Relaxed structures: ZrGe2O6

Shear strain was applied to ZrGe2O6 between [11-20] and [0001]. The strain is the decrease of the right angle between them, in hundredths of a radian. Indices refer to the conventional cell of the ordered crystal (P-31m). Only the atoms relaxed in the strained cells.

ZrGe2O6 (P-31m), relaxed in r2SCAN+D3(BJ)-ATM:
{"group": "P-31m", "cell": {"a": 4.864, "c": 4.569}, "sites": [["Ge", "2d", "1/3", "2/3", 0.5], ["O", "6k", 0, 0.3529, 0.2733], ["Zr", "1a", 0, 0, 0]]}

ZrGe2O6 (P-31m), +2.25% shear strain between [11-20] and [0001], relaxed in r2SCAN:
{"group": "C2/m", "cell": {"a": 4.871, "b": 8.436, "c": 4.58, "beta": 91.29}, "sites": [["Ge", "4h", 0, 0.3327, 0.5], ["O", "4i", 0.148, 0.5, 0.7265], ["O", "8j", 0.1792, 0.1758, 0.7264], ["Zr", "2a", 0, 0, 0]]}

ZrGe2O6 (P-31m), +2.25% shear strain between [11-20] and [0001], relaxed in PBEsol:
{"group": "C2/m", "cell": {"a": 4.88, "b": 8.451, "c": 4.571, "beta": 91.29}, "sites": [["Ge", "4h", 0, 0.3326, 0.5], ["O", "4i", 0.149, 0.5, 0.7284], ["O", "8j", 0.1786, 0.1752, 0.7283], ["Zr", "2a", 0, 0, 0]]}

ZrGe2O6 (P-31m), +4.5% shear strain between [11-20] and [0001], relaxed in r2SCAN:
{"group": "C2/m", "cell": {"a": 4.872, "b": 8.436, "c": 4.58, "beta": 92.58}, "sites": [["Ge", "4h", 0, 0.3319, 0.5], ["O", "4i", 0.1486, 0.5, 0.7265], ["O", "8j", 0.1821, 0.1753, 0.7264], ["Zr", "2a", 0, 0, 0]]}

ZrGe2O6 (P-31m), +4.5% shear strain between [11-20] and [0001], relaxed in PBEsol:
{"group": "C2/m", "cell": {"a": 4.881, "b": 8.451, "c": 4.572, "beta": 92.58}, "sites": [["Ge", "4h", 0, 0.3319, 0.5], ["O", "4i", 0.1493, 0.5, 0.7284], ["O", "8j", 0.1814, 0.1746, 0.7284], ["Zr", "2a", 0, 0, 0]]}

ZrGe2O6 (P-31m), +6.75% shear strain between [11-20] and [0001], relaxed in r2SCAN:
{"group": "C2/m", "cell": {"a": 4.873, "b": 8.436, "c": 4.582, "beta": 93.87}, "sites": [["Ge", "4h", 0, 0.3312, 0.5], ["O", "4i", 0.1488, 0.5, 0.7264], ["O", "8j", 0.1851, 0.1749, 0.7266], ["Zr", "2a", 0, 0, 0]]}

ZrGe2O6 (P-31m), +6.75% shear strain between [11-20] and [0001], relaxed in PBEsol:
{"group": "C2/m", "cell": {"a": 4.882, "b": 8.451, "c": 4.573, "beta": 93.87}, "sites": [["Ge", "4h", 0, 0.3311, 0.5], ["O", "4i", 0.1492, 0.5, 0.7284], ["O", "8j", 0.1842, 0.1741, 0.7286], ["Zr", "2a", 0, 0, 0]]}

ZrGe2O6 (P-31m), +6.75% shear strain between [11-20] and [0001], relaxed in r2SCAN+D3(BJ)-ATM:
{"group": "C2/m", "cell": {"a": 4.867, "b": 8.425, "c": 4.572, "beta": 93.87}, "sites": [["Ge", "4h", 0, 0.3312, 0.5], ["O", "4i", 0.1485, 0.5, 0.7268], ["O", "8j", 0.1851, 0.1749, 0.7269], ["Zr", "2a", 0, 0, 0]]}
